Relaxed structures: R3m NiS(11-20) on P3221 SiO2(01-11)

6 cells of NiS(11-20) on 3 of SiO2(01-11), with [1-105] along [1-213]; the film is strained by +1.7% and −3.9% in the plane and +1.0% along its normal. The learned potential PET-MAD placed the film on the substrate, for up to three pairs of terminations. DFT then relaxed up to 6 Å on each side of the interface, with the rest of the substrate held and the rest of the film rigid, and the same atoms of each slab alone.

The interface (54 Ni, 108 O, 54 S and 54 Si atoms), relaxed in r2SCAN+rVV10:
270
Lattice="-2.437 6.8404 0 -12.185 -6.8404 0 0 0 48" pbc="T T F"
O -13.514 -1.362 7.315
O -8.64 -1.362 7.315
O -3.766 -1.362 7.315
O -10.377 -3.368 8.114
O -7.94 3.472 8.114
O -3.065 3.472 8.114
Si -9.454 -2.025 8.429
Si -4.58 -2.025 8.429
Si -2.143 4.815 8.429
O -12.298 -5.225 8.579
O -9.861 1.616 8.579
O -4.987 1.616 8.579
Si -10.875 -4.575 8.999
Si -8.438 2.265 8.999
Si -3.564 2.265 8.999
O -12.319 0.99 9.127
O -7.445 0.99 9.127
O -2.571 0.99 9.127
O -10.539 -0.976 9.218
O -5.665 -0.976 9.218
O -3.228 5.864 9.218
Si -10.815 0.562 9.284
Si -5.941 0.562 9.284
Si -1.067 0.562 9.284
O -13.479 -2.534 9.787
O -8.605 -2.534 9.787
O -6.168 4.306 9.787
O -11.085 -4.132 10.56
O -8.648 2.708 10.56
O -3.774 2.708 10.56
O -10.47 0.84 11.23
O -5.596 0.84 11.23
O -0.722 0.84 11.23
Si -13.465 -2.137 11.318
Si -8.591 -2.137 11.318
Si -6.154 4.703 11.318
O -12.473 -0.868 11.602
O -7.599 -0.867 11.602
O -2.725 -0.868 11.602
Si -12.012 -4.604 11.752
Si -9.575 2.236 11.752
Si -4.701 2.236 11.752
O -10.006 -1.704 11.953
O -5.132 -1.704 11.953
O -2.695 5.136 11.953
O -13.042 -3.454 12.181
O -8.168 -3.454 12.181
Si -11.025 -0.511 12.172
Si -6.151 -0.511 12.172
Si -1.277 -0.511 12.172
O -5.731 3.386 12.181
O -11.078 -4.918 13.007
O -8.641 1.922 13.007
O -3.767 1.922 13.007
O -11.078 -0.194 13.748
O -6.204 -0.194 13.748
O -1.33 -0.194 13.748
Si -11.053 -4.657 14.603
Si -8.616 2.183 14.603
Si -3.742 2.183 14.603
O -12.947 -1.725 14.751
O -8.073 -1.725 14.751
O -3.199 -1.725 14.751
O -10.093 -3.396 14.923
O -7.656 3.445 14.923
O -2.782 3.444 14.923
Si -12.012 -0.438 15.038
Si -7.138 -0.438 15.038
Si -2.264 -0.438 15.038
O -12.53 -4.321 15.153
O -10.093 2.519 15.153
O -5.219 2.519 15.153
O -12.947 0.849 15.326
O -8.073 0.849 15.326
O -3.199 0.849 15.326
Si -13.49 -3.06 15.474
Si -8.616 -3.06 15.474
Si -6.179 3.78 15.474
O -11.078 -0.683 16.329
O -6.204 -0.683 16.329
O -1.33 -0.683 16.329
O -13.515 -2.799 17.069
O -8.641 -2.799 17.069
O -6.204 4.042 17.069
Si -11.053 -0.421 17.924
Si -6.179 -0.421 17.924
Si -1.305 -0.421 17.924
O -10.51 -4.33 18.073
O -8.073 2.51 18.073
O -3.199 2.51 18.073
O -10.093 0.84 18.245
O -5.219 0.84 18.245
O -0.345 0.84 18.245
Si -9.575 -3.043 18.36
Si -7.138 3.797 18.36
Si -2.264 3.797 18.36
O -12.53 -0.085 18.475
O -7.656 -0.085 18.475
O -2.782 -0.085 18.475
O -10.51 -1.756 18.647
O -5.636 -1.756 18.647
O -3.199 5.085 18.647
Si -11.053 -5.665 18.796
Si -8.616 1.176 18.796
Si -3.742 1.176 18.796
O -8.641 -3.287 19.65
O -6.204 3.553 19.65
O -1.33 3.553 19.65
O -11.078 -5.403 20.391
O -8.641 1.437 20.391
O -3.767 1.437 20.391
Si -13.477 -3.02 21.242
Si -8.567 -2.934 21.247
O -10.618 -0.005 21.251
Si -6.166 3.801 21.257
O -0.809 -0.108 21.355
O -12.531 -1.754 21.532
O -5.227 5.089 21.524
O -7.54 -1.722 21.572
Si -9.639 1.223 21.643
Si -12.049 -5.674 21.669
O -5.447 -0.097 21.737
O -10.039 -2.544 21.776
Si -4.546 1.239 21.779
O -2.78 4.141 21.76
O -5.175 -2.716 21.886
O -12.92 -4.347 21.962
O -8.069 -4.292 21.963
O -5.54 2.504 21.979
Si -11.07 -1.328 22.066
Si -3.754 5.386 22.09
Si -6.115 -1.454 22.317
O -8.765 0.861 22.936
O -3.328 1.192 22.864
O -11.271 -6.035 23.032
O -11.127 -0.939 23.62
O -3.798 5.504 23.704
O -6.228 -1.309 23.916
Si -8.666 1.22 24.509
Si -3.459 1.378 24.468
Si -11.096 -5.665 24.593
O -10.137 -4.376 24.621
O -5.028 1.698 24.589
O -7.62 2.462 24.634
O -12.743 -2.617 24.746
O -8.322 -2.58 24.685
Si -11.82 -1.274 25.049
O -5.758 4.205 25.021
Si -4.706 5.422 25.031
O -10.114 1.696 25.07
O -2.619 2.604 25.138
Si -7.253 -1.443 25.2
O -3.013 -0.001 25.178
Si -8.755 -3.971 25.32
O -8.102 -0.053 25.285
Si -6.149 2.653 25.254
O -12.459 -5.221 25.366
O -12.927 -0.089 25.385
Si -1.114 2.993 25.616
O -10.752 -1.384 26.183
O -3.671 5.064 26.265
O -6.605 -1.866 26.578
S -6.182 1.634 27.104
S -9.341 -3.709 27.452
S -12.909 -2.982 27.642
S -3.294 5.736 27.706
S -3.789 -0.356 27.941
S -9.122 1.802 27.882
Ni -10.241 -1.659 27.95
Ni -7.381 -2.794 28.111
Ni -13.414 -0.668 28.072
Ni -1.788 0.693 28.28
Ni -4.367 1.75 28.318
Ni -7.338 2.951 28.364
S -11.494 -0.171 29.08
S -11.925 -5.806 29.214
Ni -11.413 -3.697 29.298
S -8.604 -1.237 29.305
Ni -10.841 2.01 29.251
S -5.437 3.39 29.315
Ni -2.095 4.251 29.416
Ni -2.438 -1.346 29.479
S -5.81 -2.384 29.633
Ni -8.141 0.841 29.578
S -2.669 2.184 29.59
Ni -5.176 -0.336 29.66
Ni -10.495 -1.735 30.493
Ni -7.72 -2.852 30.618
Ni -13.294 -0.589 30.591
Ni -1.456 0.546 30.73
S -9.847 -3.828 30.84
Ni -4.512 1.72 30.788
Ni -7.165 2.789 30.79
S -12.609 -2.605 30.941
S -6.564 0.694 31.019
S -9.436 1.954 31.038
S -3.264 5.309 30.986
S -3.597 -0.257 31.141
S -9.571 -0.947 32.543
S -12.393 0.208 32.538
S -6.75 -2.09 32.597
S -0.591 1.355 32.59
S -3.468 2.489 32.626
S -6.294 3.629 32.612
Ni -10.656 -4.572 32.938
Ni -4.563 -1.152 32.938
Ni -7.407 -0.012 32.938
Ni -10.25 1.128 32.938
Ni -1.314 3.409 32.938
Ni -4.157 4.549 32.938
S -8.835 -4.108 34.191
S -11.678 -2.968 34.191
Ni -8.281 -1.985 34.191
Ni -11.124 -0.845 34.191
S -2.742 -0.687 34.191
Ni -13.967 0.295 34.191
S -5.585 0.452 34.191
Ni -2.188 1.435 34.191
S -8.428 1.593 34.191
Ni -5.032 2.576 34.191
Ni -7.875 3.716 34.191
S -2.336 5.013 34.191
Ni -10.655 -4.574 35.446
Ni -4.563 -1.153 35.446
Ni -7.406 -0.013 35.446
Ni -10.249 1.127 35.446
Ni -1.314 3.407 35.446
Ni -4.157 4.547 35.446
S -6.72 -2.075 35.802
S -9.563 -0.935 35.802
S -12.406 0.205 35.802
S -0.628 1.345 35.802
S -3.471 2.485 35.802
S -6.314 3.625 35.802
S -9.759 -3.804 37.387
S -12.603 -2.664 37.387
S -3.667 -0.384 37.387
S -6.51 0.756 37.387
S -9.353 1.896 37.387
S -3.261 5.316 37.387
Ni -7.615 -2.884 37.674
Ni -10.459 -1.744 37.674
Ni -13.302 -0.604 37.674
Ni -1.523 0.536 37.674
Ni -4.366 1.676 37.674
Ni -7.209 2.816 37.674
S -11.933 -5.785 39.049
Ni -11.298 -3.698 38.983
S -5.841 -2.365 39.049
S -8.684 -1.225 39.049
Ni -5.206 -0.278 38.983
S -11.527 -0.085 39.049
Ni -8.049 0.862 38.983
Ni -10.892 2.002 38.983
S -2.592 2.195 39.049
S -5.435 3.335 39.049
Ni -1.957 4.282 38.983
Ni -4.8 5.423 38.983
Ni -7.687 -2.87 40.125
Ni -10.53 -1.73 40.125
Ni -13.373 -0.59 40.125
Ni -1.595 0.55 40.125
Ni -4.438 1.69 40.125
Ni -7.281 2.83 40.125
S -9.665 -3.718 40.676
S -12.508 -2.578 40.676
S -3.572 -0.298 40.676
S -6.416 0.842 40.676
S -9.259 1.982 40.676
S -3.166 5.402 40.676

The strained slab of R3m NiS(11-20) alone (54 Ni and 54 S atoms), relaxed in r2SCAN+rVV10:
108
Lattice="-2.437 6.8404 0 -12.185 -6.8404 0 0 0 26.88" pbc="T T F"
S -9.714 -3.731 6.979
S -12.557 -2.591 6.979
S -3.622 -0.311 6.979
S -6.465 0.829 6.979
S -9.308 1.969 6.979
S -3.216 5.389 6.979
Ni -7.725 -2.87 7.485
Ni -10.568 -1.73 7.485
Ni -13.411 -0.59 7.485
Ni -1.632 0.55 7.485
Ni -4.476 1.69 7.485
Ni -7.319 2.83 7.485
S -11.975 -5.775 8.564
S -5.882 -2.355 8.564
S -8.725 -1.215 8.564
S -11.568 -0.075 8.564
S -2.633 2.205 8.564
S -5.476 3.345 8.564
Ni -11.352 -3.676 8.675
Ni -5.26 -0.256 8.675
Ni -8.103 0.885 8.675
Ni -10.946 2.025 8.675
Ni -2.01 4.305 8.675
Ni -4.854 5.445 8.675
Ni -7.672 -2.861 9.946
Ni -10.515 -1.721 9.946
Ni -13.358 -0.581 9.946
Ni -1.579 0.559 9.946
Ni -4.423 1.699 9.946
Ni -7.266 2.839 9.946
S -9.801 -3.774 10.251
S -12.644 -2.634 10.251
S -3.708 -0.354 10.251
S -6.551 0.786 10.251
S -9.395 1.926 10.251
S -3.302 5.346 10.251
S -6.742 -2.063 11.829
S -9.585 -0.923 11.829
S -12.428 0.217 11.829
S -0.649 1.357 11.829
S -3.492 2.497 11.829
S -6.336 3.638 11.829
Ni -10.681 -4.557 12.184
Ni -4.588 -1.137 12.184
Ni -7.431 0.003 12.184
Ni -10.274 1.144 12.184
Ni -1.339 3.424 12.184
Ni -4.182 4.564 12.184
S -8.859 -4.093 13.437
S -11.702 -2.953 13.437
Ni -8.306 -1.97 13.437
Ni -11.149 -0.83 13.437
S -2.767 -0.672 13.437
Ni -13.992 0.31 13.437
S -5.61 0.468 13.437
Ni -2.213 1.451 13.437
S -8.453 1.608 13.437
Ni -5.056 2.591 13.437
Ni -7.899 3.731 13.437
S -2.361 5.028 13.437
Ni -10.68 -4.559 14.692
Ni -4.588 -1.138 14.692
Ni -7.431 0.002 14.692
Ni -10.274 1.142 14.692
Ni -1.338 3.422 14.692
Ni -4.182 4.562 14.692
S -6.745 -2.06 15.048
S -9.588 -0.92 15.048
S -12.431 0.22 15.048
S -0.652 1.36 15.048
S -3.496 2.5 15.048
S -6.339 3.64 15.048
S -9.784 -3.789 16.633
S -12.627 -2.649 16.633
S -3.692 -0.369 16.633
S -6.535 0.771 16.633
S -9.378 1.911 16.633
S -3.285 5.331 16.633
Ni -7.64 -2.869 16.92
Ni -10.483 -1.729 16.92
Ni -13.326 -0.589 16.92
Ni -1.548 0.551 16.92
Ni -4.391 1.691 16.92
Ni -7.234 2.831 16.92
Ni -11.323 -3.683 18.229
Ni -5.231 -0.263 18.229
Ni -8.074 0.877 18.229
Ni -10.917 2.017 18.229
Ni -1.981 4.298 18.229
Ni -4.824 5.438 18.229
S -11.958 -5.77 18.295
S -5.865 -2.35 18.295
S -8.709 -1.21 18.295
S -11.552 -0.07 18.295
S -2.616 2.211 18.295
S -5.459 3.351 18.295
Ni -7.712 -2.855 19.371
Ni -10.555 -1.715 19.371
Ni -13.398 -0.575 19.371
Ni -1.619 0.565 19.371
Ni -4.462 1.705 19.371
Ni -7.306 2.846 19.371
S -9.69 -3.703 19.922
S -12.533 -2.563 19.922
S -3.597 -0.283 19.922
S -6.44 0.857 19.922
S -9.284 1.997 19.922
S -3.191 5.417 19.922

The interface (54 Ni, 108 O, 54 S and 54 Si atoms), relaxed in r2SCAN+rVV10:
270
Lattice="-2.437 6.8404 0 -12.185 -6.8404 0 0 0 48" pbc="T T F"
O -13.514 -1.362 7.28
O -8.64 -1.362 7.28
O -3.766 -1.362 7.28
O -10.377 -3.368 8.079
O -7.94 3.472 8.079
O -3.065 3.472 8.079
Si -9.454 -2.025 8.394
Si -4.58 -2.025 8.394
Si -2.143 4.815 8.394
O -12.298 -5.225 8.544
O -9.861 1.616 8.544
O -4.987 1.616 8.544
Si -10.875 -4.575 8.964
Si -8.438 2.265 8.964
Si -3.564 2.265 8.964
O -12.319 0.99 9.092
O -7.445 0.99 9.092
O -2.571 0.99 9.092
O -10.539 -0.976 9.183
O -5.665 -0.976 9.183
Si -10.815 0.562 9.249
Si -5.941 0.562 9.249
Si -1.067 0.562 9.249
O -3.228 5.864 9.183
O -13.479 -2.534 9.752
O -8.605 -2.534 9.752
O -6.168 4.306 9.752
O -11.085 -4.132 10.525
O -8.648 2.708 10.525
O -3.774 2.708 10.525
O -10.47 0.84 11.195
O -5.596 0.84 11.195
O -0.722 0.84 11.195
Si -13.465 -2.137 11.283
Si -8.591 -2.137 11.283
Si -6.154 4.703 11.283
O -12.473 -0.868 11.567
O -7.599 -0.867 11.567
O -2.725 -0.868 11.567
Si -12.012 -4.604 11.717
Si -9.575 2.236 11.717
Si -4.701 2.236 11.717
O -10.006 -1.704 11.918
O -5.132 -1.704 11.918
O -2.695 5.136 11.918
O -13.042 -3.454 12.146
O -8.168 -3.454 12.146
Si -11.025 -0.511 12.137
Si -6.151 -0.511 12.137
Si -1.277 -0.511 12.137
O -5.731 3.386 12.146
O -11.078 -4.918 12.972
O -8.641 1.922 12.972
O -3.767 1.922 12.972
O -11.078 -0.194 13.713
O -6.204 -0.194 13.713
O -1.33 -0.194 13.713
Si -11.053 -4.657 14.568
Si -8.616 2.183 14.568
Si -3.742 2.183 14.568
O -12.947 -1.725 14.716
O -8.073 -1.725 14.716
O -3.199 -1.725 14.716
O -10.093 -3.396 14.888
O -7.656 3.445 14.888
O -2.782 3.444 14.888
Si -12.012 -0.438 15.003
Si -7.138 -0.438 15.003
Si -2.264 -0.438 15.003
O -12.53 -4.321 15.118
O -10.093 2.519 15.118
O -5.219 2.519 15.118
O -12.947 0.849 15.291
O -8.073 0.849 15.291
O -3.199 0.849 15.291
Si -13.49 -3.06 15.439
Si -8.616 -3.06 15.439
Si -6.179 3.78 15.439
O -11.078 -0.683 16.294
O -6.204 -0.683 16.294
O -1.33 -0.683 16.294
O -13.515 -2.799 17.034
O -8.641 -2.799 17.034
O -6.204 4.042 17.034
Si -11.053 -0.421 17.889
Si -6.179 -0.421 17.889
Si -1.305 -0.421 17.889
O -10.51 -4.33 18.038
O -8.073 2.51 18.038
O -3.199 2.51 18.038
O -10.093 0.84 18.21
O -5.219 0.84 18.21
O -0.345 0.84 18.21
Si -9.575 -3.043 18.325
Si -7.138 3.797 18.325
Si -2.264 3.797 18.325
O -12.53 -0.085 18.44
O -7.656 -0.085 18.44
O -2.782 -0.085 18.44
O -10.51 -1.756 18.612
O -5.636 -1.756 18.612
O -3.199 5.085 18.612
Si -11.053 -5.665 18.761
Si -8.616 1.176 18.761
Si -3.742 1.176 18.761
O -8.641 -3.287 19.615
O -6.204 3.553 19.615
O -1.33 3.553 19.615
O -11.078 -5.403 20.356
O -8.641 1.437 20.356
O -3.767 1.437 20.356
Si -13.474 -3.046 21.224
Si -8.613 -3.015 21.205
Si -6.177 3.836 21.218
O -5.65 -0.077 21.303
O -0.757 -0.107 21.318
O -12.523 -1.77 21.515
O -7.656 -1.752 21.539
O -10.466 -0.118 21.535
O -5.196 5.074 21.543
Si -11.986 -5.685 21.646
O -10.115 -2.727 21.663
Si -9.57 1.219 21.675
Si -4.718 1.202 21.654
O -5.212 -2.646 21.78
O -2.765 4.137 21.782
O -8.105 -4.361 21.903
O -5.655 2.488 21.921
O -12.898 -4.375 21.951
Si -11.052 -1.505 22.124
Si -6.181 -1.385 22.086
Si -3.716 5.417 22.102
O -10.927 -6.026 22.811
O -3.883 0.939 23.004
O -8.643 1.155 22.98
O -11.07 -1.553 23.729
O -6.2 -1.026 23.672
O -3.705 5.77 23.665
Si -10.827 -5.777 24.402
O -8.204 -2.456 24.431
Si -3.791 1.032 24.624
Si -8.543 1.521 24.554
O -9.92 -4.483 24.685
O -7.422 2.681 24.711
O -12.342 -5.426 24.834
Si -7.261 -1.213 24.88
O -5.106 4.008 24.865
O -13.113 -2.868 24.974
O -2.682 2.159 24.959
Si -11.96 -1.716 25.067
O -12.749 -0.283 25.134
Si -4.438 5.482 25.098
O -3.302 -0.367 25.229
O -8.063 0.138 25.229
O -5.201 1.46 25.323
O -9.886 2.024 25.283
Si -8.676 -3.718 25.406
Si -1.197 2.463 25.455
Si -6.02 2.861 25.489
O -11.089 -2.204 26.326
O -6.443 -1.547 26.28
O -3.457 5.592 26.326
Ni -9.286 -2.309 27.102
Ni -14.502 -0.162 27.302
S -6.649 3.634 27.449
S -7.258 -2.085 27.638
S -0.899 1.734 27.576
S -9.926 -0.342 27.834
S -3.668 2.786 27.8
Ni -11.915 -1.249 27.947
S -12.697 0.691 27.865
Ni -8.629 2.994 28.177
Ni -2.747 0.918 28.325
Ni -5.532 2.274 28.749
S -4.634 0.142 29.227
S -7.513 1.339 29.236
S -10.654 -3.199 29.348
S -13.492 -2.055 29.271
S -1.814 -0.903 29.325
S -10.267 2.388 29.469
Ni -6.695 -0.901 29.565
Ni -12.688 -4.156 29.693
Ni -3.744 -1.986 29.724
Ni -3.344 3.8 29.688
Ni -9.9 -5.298 29.798
Ni -9.515 0.316 29.842
S -11.729 -5.778 30.947
S -5.599 -2.426 30.902
S -8.436 -1.265 30.922
S -2.351 2.173 30.923
Ni -2.58 5.808 30.931
Ni -9.057 -3.338 31.004
Ni -11.909 -2.198 30.967
Ni -3.013 0.053 30.992
Ni -5.725 1.145 31.002
Ni -8.623 2.295 31.035
S -5.188 3.274 30.954
S -11.339 -0.102 31.058
Ni -12.78 -4.188 32.21
Ni -3.838 -1.95 32.219
Ni -6.64 -0.806 32.154
Ni -3.383 3.783 32.181
Ni -9.93 -5.328 32.254
Ni -9.494 0.346 32.264
S -13.466 -2.116 32.543
S -10.604 -3.266 32.584
S -4.519 0.098 32.591
S -7.313 1.259 32.555
S -10.178 2.427 32.597
S -4.106 5.837 32.55
S -7.556 -1.572 34.131
S -10.399 -0.432 34.131
S -13.242 0.708 34.131
S -1.464 1.848 34.131
S -4.307 2.988 34.131
S -7.15 4.128 34.131
Ni -6.868 -3.636 34.49
Ni -9.711 -2.495 34.49
Ni -12.555 -1.355 34.49
Ni -0.776 -0.215 34.49
Ni -3.619 0.925 34.49
Ni -6.462 2.065 34.49
Ni -12.086 -5.083 35.742
S -8.69 -4.1 35.742
S -11.533 -2.96 35.742
Ni -5.994 -1.662 35.742
S -2.597 -0.679 35.742
Ni -8.837 -0.522 35.742
S -5.44 0.461 35.742
Ni -11.68 0.618 35.742
S -8.283 1.601 35.742
Ni -2.745 2.898 35.742
Ni -5.588 4.038 35.742
S -2.191 5.021 35.742
Ni -6.864 -3.634 36.983
Ni -9.708 -2.494 36.983
Ni -12.551 -1.354 36.983
Ni -0.772 -0.213 36.983
Ni -3.615 0.926 36.983
Ni -6.458 2.067 36.983
S -7.555 -1.56 37.363
S -10.398 -0.42 37.363
S -13.241 0.72 37.363
S -1.462 1.86 37.363
S -4.305 3 37.363
S -7.149 4.14 37.363
S -10.581 -3.328 38.898
S -13.424 -2.188 38.898
S -4.489 0.092 38.898
S -7.332 1.232 38.898
S -10.175 2.372 38.898
S -4.082 5.792 38.898
Ni -9.911 -5.339 39.451
Ni -12.754 -4.199 39.451
Ni -3.818 -1.919 39.451
Ni -6.661 -0.779 39.451
Ni -9.504 0.361 39.451
Ni -3.412 3.781 39.451
Ni -8.846 -3.064 40.071
Ni -11.689 -1.924 40.071
Ni -2.754 0.356 40.071
Ni -5.597 1.496 40.071
Ni -8.44 2.636 40.071
Ni -2.347 6.056 40.071
S -11.695 -5.646 40.694
S -5.603 -2.226 40.694
S -8.446 -1.086 40.694
S -11.289 0.054 40.694
S -2.353 2.334 40.694
S -5.196 3.474 40.694

The strained slab of R3m NiS(11-20) alone (54 Ni and 54 S atoms), relaxed in r2SCAN+rVV10:
108
Lattice="-2.437 6.8404 0 -12.185 -6.8404 0 0 0 26.88" pbc="T T F"
S -6.9 -1.783 6.939
S -9.743 -0.643 6.939
S -12.586 0.497 6.939
S -0.807 1.637 6.939
S -3.65 2.777 6.939
S -6.494 3.917 6.939
Ni -8.796 -2.438 7.668
Ni -11.64 -1.298 7.668
Ni -14.483 -0.158 7.668
Ni -2.704 0.982 7.668
Ni -5.547 2.122 7.668
Ni -8.39 3.262 7.668
S -7.871 -4.359 8.566
S -10.714 -3.218 8.566
S -13.557 -2.078 8.566
S -1.778 -0.938 8.566
S -4.622 0.202 8.566
S -7.465 1.342 8.566
Ni -9.869 -5.401 8.949
Ni -12.712 -4.261 8.949
Ni -3.777 -1.981 8.949
Ni -6.62 -0.84 8.949
Ni -9.463 0.299 8.949
Ni -3.371 3.72 8.949
S -11.687 -5.822 10.198
Ni -9.056 -3.352 10.247
S -5.595 -2.402 10.198
Ni -11.899 -2.212 10.247
S -8.438 -1.262 10.198
S -11.281 -0.122 10.198
Ni -2.964 0.068 10.247
Ni -5.807 1.208 10.247
S -2.346 2.159 10.198
Ni -8.65 2.348 10.247
S -5.189 3.299 10.198
Ni -2.558 5.768 10.247
Ni -9.906 -5.343 11.45
Ni -12.749 -4.203 11.451
Ni -3.814 -1.922 11.451
Ni -6.656 -0.783 11.45
Ni -9.5 0.358 11.45
Ni -3.407 3.778 11.45
S -10.594 -3.272 11.815
S -13.437 -2.132 11.814
S -4.502 0.148 11.814
S -7.345 1.288 11.814
S -10.188 2.429 11.814
S -4.096 5.848 11.815
S -7.538 -1.555 13.37
S -10.381 -0.415 13.37
S -13.224 0.725 13.37
S -1.445 1.865 13.37
S -4.289 3.005 13.37
S -7.132 4.145 13.37
Ni -6.85 -3.618 13.728
Ni -9.693 -2.478 13.728
Ni -12.536 -1.338 13.728
Ni -0.757 -0.198 13.728
Ni -3.601 0.942 13.728
Ni -6.444 2.082 13.728
Ni -12.068 -5.065 14.981
S -8.671 -4.082 14.981
S -11.514 -2.942 14.981
Ni -5.976 -1.645 14.981
S -2.579 -0.662 14.981
Ni -8.819 -0.505 14.981
S -5.422 0.478 14.981
Ni -11.662 0.635 14.981
S -8.265 1.618 14.981
Ni -2.726 2.915 14.981
Ni -5.57 4.055 14.981
S -2.173 5.038 14.981
Ni -6.846 -3.616 16.222
Ni -9.689 -2.477 16.222
Ni -12.533 -1.336 16.222
Ni -0.754 -0.196 16.222
Ni -3.597 0.944 16.222
Ni -6.44 2.084 16.222
S -7.537 -1.543 16.602
S -10.38 -0.403 16.602
S -13.223 0.737 16.602
S -1.444 1.877 16.602
S -4.287 3.017 16.602
S -7.13 4.157 16.602
S -10.563 -3.311 18.136
S -13.406 -2.171 18.136
S -4.47 0.109 18.136
S -7.314 1.25 18.136
S -10.157 2.39 18.136
S -4.064 5.81 18.136
Ni -9.892 -5.322 18.69
Ni -12.736 -4.182 18.69
Ni -3.8 -1.902 18.69
Ni -6.643 -0.762 18.69
Ni -9.486 0.378 18.69
Ni -3.394 3.798 18.69
Ni -8.828 -3.047 19.309
Ni -11.671 -1.907 19.309
Ni -2.735 0.373 19.309
Ni -5.578 1.513 19.309
Ni -8.422 2.653 19.309
Ni -2.329 6.073 19.309
S -11.677 -5.629 19.933
S -5.584 -2.209 19.933
S -8.427 -1.069 19.933
S -11.271 0.071 19.933
S -2.335 2.351 19.933
S -5.178 3.491 19.933
